Relaxed structures from a DFT study of CHOH adsorbed on Si-terminated MnP-type RhSi(011) (axes b < a < c)

They can include metastable forms and reference structures, such as a clean host or a free molecule. Learned potentials proposed many of the starting structures, and made any amorphous part.

A slab (CH2ORh48Si48), relaxed in rev-vdW-DF2 with the first 48 atoms held:
100
Lattice="13.2151 0 0 -5.5688 11.9845 0 0 0 22.5" pbc="T T F"
Si 12.645 1.027 6
Si 5.431 1.414 6
Si 7.949 4.023 6
Si 0.735 4.41 6
Si 3.253 7.019 6
Si 9.255 7.406 6
Si -1.443 10.016 6
Si 4.559 10.403 6
Rh 10.353 0.718 6.726
Rh 1.421 2.201 6.726
Rh 5.657 3.714 6.726
Rh 9.94 5.197 6.726
Rh 0.961 6.71 6.726
Rh 5.244 8.194 6.726
Rh -3.735 9.707 6.726
Rh 0.548 11.19 6.726
Rh 3.475 0.243 6.992
Rh 7.711 1.756 6.992
Rh -1.221 3.239 6.992
Rh 3.015 4.752 6.992
Rh 7.298 6.235 6.992
Rh -1.681 7.748 6.992
Rh 2.602 9.231 6.992
Rh 6.838 10.744 6.992
Si 3.701 2.543 7.718
Si 9.702 2.93 7.718
Si -0.995 5.539 7.718
Si 5.006 5.926 7.718
Si 7.524 8.535 7.718
Si 0.31 8.922 7.718
Si 2.828 11.531 7.718
Si -4.386 11.918 7.718
Si 0.161 2.173 8.795
Si 6.162 2.559 8.795
Si 8.68 5.169 8.795
Si 1.466 5.556 8.795
Si 3.984 8.165 8.795
Si -3.23 8.552 8.795
Si -0.712 11.161 8.795
Si 5.289 11.548 8.795
Rh 6.848 0.35 9.521
Rh 11.084 1.863 9.521
Rh 2.152 3.346 9.521
Rh 6.388 4.859 9.521
Rh -2.544 6.343 9.521
Rh 1.692 7.856 9.521
Rh 5.975 9.339 9.521
Rh -3.004 10.852 9.521
Rh 4.224 1.395 9.733
Rh 8.442 2.92 9.733
Rh 3.743 5.918 9.727
Rh 8.046 7.388 9.732
Rh -0.951 8.917 9.717
Rh 3.348 10.382 9.731
Rh 7.568 11.908 9.732
Rh -0.461 4.413 9.758
Si 9.12 0.706 10.483
Si 1.93 1.078 10.479
Si 4.429 3.705 10.477
Si 10.447 4.086 10.482
Si -0.257 6.721 10.494
Si 5.749 7.075 10.477
Si 8.249 9.697 10.479
Si 1.057 10.067 10.489
Si 5.617 0.449 11.671
Si 11.702 0.787 11.666
Si 0.912 3.43 11.651
Si 7.007 3.784 11.664
Si 9.435 6.446 11.665
Si 2.27 6.807 11.661
Si 4.732 9.449 11.666
Si -2.386 9.768 11.659
Rh 3.006 4.57 12.244
Rh -1.677 7.55 12.216
Rh 3.312 0.161 12.255
Rh 7.704 1.57 12.264
Rh -1.397 3.157 12.252
Rh 7.128 6.159 12.254
Rh 2.439 9.153 12.261
Rh 6.833 10.561 12.262
Rh 0.714 1.158 12.5
Rh 5.012 2.635 12.495
Rh 9.227 4.165 12.499
Rh 0.316 5.577 12.517
Rh 4.52 7.151 12.5
Rh 8.832 8.622 12.493
Rh -0.172 10.141 12.49
Rh 4.139 11.627 12.499
Si 9.929 1.947 13.043
Si 2.714 2.336 13.037
Si 5.231 4.944 13.032
Si 6.521 8.33 13.042
Si -4.152 10.928 13.04
Si -1.996 5.346 13.08
Si 1.833 11.31 13.061
Si 0.527 7.967 13.221
H 2.671 6.528 14.534
C 0.753 6.669 14.532
O 1.909 6.259 15.104
H -0.089 6.4 15.183

A slab (CH2ORh48Si48), relaxed in rev-vdW-DF2 with the first 48 atoms held:
100
Lattice="13.2151 0 0 -5.5688 11.9845 0 0 0 22.5" pbc="T T F"
Si 12.645 1.027 6
Si 5.431 1.414 6
Si 7.949 4.023 6
Si 0.735 4.41 6
Si 3.253 7.019 6
Si 9.255 7.406 6
Si -1.443 10.016 6
Si 4.559 10.403 6
Rh 10.353 0.718 6.726
Rh 1.421 2.201 6.726
Rh 5.657 3.714 6.726
Rh 9.94 5.197 6.726
Rh 0.961 6.71 6.726
Rh 5.244 8.194 6.726
Rh -3.735 9.707 6.726
Rh 0.548 11.19 6.726
Rh 3.475 0.243 6.992
Rh 7.711 1.756 6.992
Rh -1.221 3.239 6.992
Rh 3.015 4.752 6.992
Rh 7.298 6.235 6.992
Rh -1.681 7.748 6.992
Rh 2.602 9.231 6.992
Rh 6.838 10.744 6.992
Si 3.701 2.543 7.718
Si 9.702 2.93 7.718
Si -0.995 5.539 7.718
Si 5.006 5.926 7.718
Si 7.524 8.535 7.718
Si 0.31 8.922 7.718
Si 2.828 11.531 7.718
Si -4.386 11.918 7.718
Si 0.161 2.173 8.795
Si 6.162 2.559 8.795
Si 8.68 5.169 8.795
Si 1.466 5.556 8.795
Si 3.984 8.165 8.795
Si -3.23 8.552 8.795
Si -0.712 11.161 8.795
Si 5.289 11.548 8.795
Rh 6.848 0.35 9.521
Rh 11.084 1.863 9.521
Rh 2.152 3.346 9.521
Rh 6.388 4.859 9.521
Rh -2.544 6.343 9.521
Rh 1.692 7.856 9.521
Rh 5.975 9.339 9.521
Rh -3.004 10.852 9.521
Rh 4.224 1.395 9.732
Rh 8.441 2.918 9.733
Rh 3.741 5.915 9.727
Rh 8.045 7.389 9.732
Rh -0.95 8.916 9.724
Rh 3.349 10.383 9.73
Rh 7.568 11.906 9.732
Rh -0.459 4.416 9.76
Si 9.12 0.706 10.485
Si 1.931 1.078 10.479
Si 4.428 3.704 10.48
Si 10.447 4.086 10.47
Si -0.258 6.722 10.504
Si 5.749 7.075 10.476
Si 8.251 9.696 10.483
Si 1.056 10.07 10.487
Si 5.619 0.454 11.671
Si 11.705 0.785 11.664
Si 0.921 3.43 11.653
Si 7.002 3.784 11.663
Si 9.432 6.455 11.658
Si 2.282 6.81 11.657
Si 4.739 9.456 11.663
Si -2.383 9.768 11.662
Rh -1.392 3.162 12.239
Rh -1.671 7.551 12.243
Rh 3.315 0.162 12.257
Rh 7.706 1.573 12.267
Rh 3.006 4.573 12.257
Rh 7.13 6.159 12.255
Rh 2.444 9.16 12.252
Rh 6.839 10.564 12.266
Rh 0.717 1.159 12.501
Rh 5.012 2.636 12.499
Rh 9.226 4.16 12.485
Rh 0.34 5.575 12.528
Rh 4.529 7.16 12.49
Rh 8.835 8.624 12.5
Rh -0.168 10.145 12.493
Rh 4.141 11.63 12.502
Si 9.934 1.95 13.039
Si 2.715 2.337 13.043
Si 5.232 4.948 13.032
Si -2.006 5.343 13.044
Si 6.526 8.332 13.042
Si -4.147 10.93 13.044
Si 1.834 11.316 13.061
Si 0.537 7.974 13.209
C 0.867 6.662 14.478
H 1.901 6.389 14.721
H -0.869 6.568 15.285
O 0.04 6.24 15.473

A slab (CH2ORh48Si48), relaxed in rev-vdW-DF2 with the first 48 atoms held:
100
Lattice="13.2151 0 0 -5.5688 11.9845 0 0 0 22.5" pbc="T T F"
Si 12.645 1.027 6
Si 5.431 1.414 6
Si 7.949 4.023 6
Si 0.735 4.41 6
Si 3.253 7.019 6
Si 9.255 7.406 6
Si -1.443 10.016 6
Si 4.559 10.403 6
Rh 10.353 0.718 6.726
Rh 1.421 2.201 6.726
Rh 5.657 3.714 6.726
Rh 9.94 5.197 6.726
Rh 0.961 6.71 6.726
Rh 5.244 8.194 6.726
Rh -3.735 9.707 6.726
Rh 0.548 11.19 6.726
Rh 3.475 0.243 6.992
Rh 7.711 1.756 6.992
Rh -1.221 3.239 6.992
Rh 3.015 4.752 6.992
Rh 7.298 6.235 6.992
Rh -1.681 7.748 6.992
Rh 2.602 9.231 6.992
Rh 6.838 10.744 6.992
Si 3.701 2.543 7.718
Si 9.702 2.93 7.718
Si -0.995 5.539 7.718
Si 5.006 5.926 7.718
Si 7.524 8.535 7.718
Si 0.31 8.922 7.718
Si 2.828 11.531 7.718
Si -4.386 11.918 7.718
Si 0.161 2.173 8.795
Si 6.162 2.559 8.795
Si 8.68 5.169 8.795
Si 1.466 5.556 8.795
Si 3.984 8.165 8.795
Si -3.23 8.552 8.795
Si -0.712 11.161 8.795
Si 5.289 11.548 8.795
Rh 6.848 0.35 9.521
Rh 11.084 1.863 9.521
Rh 2.152 3.346 9.521
Rh 6.388 4.859 9.521
Rh -2.544 6.343 9.521
Rh 1.692 7.856 9.521
Rh 5.975 9.339 9.521
Rh -3.004 10.852 9.521
Rh 4.223 1.391 9.727
Rh 8.44 2.918 9.75
Rh -0.474 4.389 9.73
Rh 3.746 5.915 9.734
Rh 8.047 7.388 9.733
Rh -0.945 8.919 9.739
Rh 3.353 10.38 9.724
Rh 7.568 11.908 9.732
Si 9.108 0.71 10.477
Si 1.932 1.084 10.476
Si 4.432 3.7 10.483
Si 10.454 4.078 10.477
Si -0.264 6.699 10.487
Si 5.756 7.072 10.482
Si 8.251 9.696 10.481
Si 1.076 10.069 10.485
Si 5.647 0.418 11.639
Si 11.696 0.791 11.667
Si 0.92 3.462 11.663
Si 7.016 3.792 11.653
Si 9.441 6.455 11.667
Si 2.314 6.789 11.673
Si 4.734 9.444 11.662
Si -2.387 9.776 11.663
Rh 3.331 0.166 12.26
Rh 7.662 1.573 12.29
Rh -1.381 3.151 12.258
Rh 3.019 4.572 12.265
Rh 7.144 6.16 12.267
Rh -1.679 7.565 12.264
Rh 2.434 9.144 12.267
Rh 6.834 10.569 12.255
Rh 0.721 1.163 12.492
Rh 5.028 2.639 12.493
Rh 9.239 4.15 12.491
Rh 0.323 5.634 12.506
Rh 4.545 7.155 12.501
Rh 8.838 8.636 12.502
Rh -0.165 10.144 12.465
Rh 4.115 11.615 12.454
Si 2.718 2.34 13.028
Si 5.245 4.946 13.04
Si -1.983 5.331 13.036
Si 6.536 8.337 13.04
Si -4.146 10.941 13.039
Si 9.929 1.927 13.058
Si 0.549 7.943 13.069
Si 1.843 11.288 13.257
H 5.162 0.552 14.473
C 7.089 0.666 14.469
O 5.874 1.009 14.986
H 7.884 1.065 15.107

A slab (CH2ORh48Si48), relaxed in rev-vdW-DF2 with the first 48 atoms held:
100
Lattice="13.2151 0 0 -5.5688 11.9845 0 0 0 22.5" pbc="T T F"
Si 12.645 1.027 6
Si 5.431 1.414 6
Si 7.949 4.023 6
Si 0.735 4.41 6
Si 3.253 7.019 6
Si 9.255 7.406 6
Si -1.443 10.016 6
Si 4.559 10.403 6
Rh 10.353 0.718 6.726
Rh 1.421 2.201 6.726
Rh 5.657 3.714 6.726
Rh 9.94 5.197 6.726
Rh 0.961 6.71 6.726
Rh 5.244 8.194 6.726
Rh -3.735 9.707 6.726
Rh 0.548 11.19 6.726
Rh 3.475 0.243 6.992
Rh 7.711 1.756 6.992
Rh -1.221 3.239 6.992
Rh 3.015 4.752 6.992
Rh 7.298 6.235 6.992
Rh -1.681 7.748 6.992
Rh 2.602 9.231 6.992
Rh 6.838 10.744 6.992
Si 3.701 2.543 7.718
Si 9.702 2.93 7.718
Si -0.995 5.539 7.718
Si 5.006 5.926 7.718
Si 7.524 8.535 7.718
Si 0.31 8.922 7.718
Si 2.828 11.531 7.718
Si -4.386 11.918 7.718
Si 0.161 2.173 8.795
Si 6.162 2.559 8.795
Si 8.68 5.169 8.795
Si 1.466 5.556 8.795
Si 3.984 8.165 8.795
Si -3.23 8.552 8.795
Si -0.712 11.161 8.795
Si 5.289 11.548 8.795
Rh 6.848 0.35 9.521
Rh 11.084 1.863 9.521
Rh 2.152 3.346 9.521
Rh 6.388 4.859 9.521
Rh -2.544 6.343 9.521
Rh 1.692 7.856 9.521
Rh 5.975 9.339 9.521
Rh -3.004 10.852 9.521
Rh 4.218 1.395 9.728
Rh 8.443 2.922 9.738
Rh 8.047 7.384 9.733
Rh -0.947 8.918 9.736
Rh 3.349 10.385 9.741
Rh 7.573 11.914 9.744
Rh -0.465 4.419 9.774
Rh 3.742 5.895 9.782
Si 9.121 0.715 10.487
Si 1.936 1.077 10.475
Si 4.442 3.69 10.475
Si 10.451 4.074 10.491
Si -0.261 6.724 10.454
Si 5.765 7.077 10.481
Si 8.254 9.695 10.484
Si 1.062 10.081 10.493
Si 0.919 3.44 11.61
Si 2.339 6.829 11.629
Si 5.62 0.495 11.663
Si 11.701 0.803 11.668
Si 7.002 3.81 11.667
Si 9.447 6.45 11.66
Si 4.75 9.469 11.667
Si -2.373 9.764 11.663
Rh -1.641 7.538 12.25
Rh 3.325 0.155 12.252
Rh 7.701 1.604 12.277
Rh -1.367 3.165 12.301
Rh 7.148 6.169 12.281
Rh 2.451 9.173 12.299
Rh 6.849 10.574 12.275
Rh 0.719 1.161 12.505
Rh 4.976 2.686 12.52
Rh 9.237 4.163 12.506
Rh 2.884 4.608 12.526
Rh 4.545 7.163 12.494
Rh 8.854 8.623 12.501
Rh -0.153 10.168 12.505
Rh 4.138 11.641 12.507
Rh 0.367 5.617 12.622
Si 2.714 2.284 13.042
Si 0.554 7.975 13.038
Si 6.543 8.347 13.039
Si -4.137 10.927 13.043
Si 1.836 11.355 13.048
Si 9.939 1.953 13.058
Si 5.248 4.97 13.063
Si -1.99 5.331 13.063
C 1.75 5.192 14.168
H 0.724 3.629 14.622
H 2.206 6.033 14.712
O 1.196 4.364 15.083
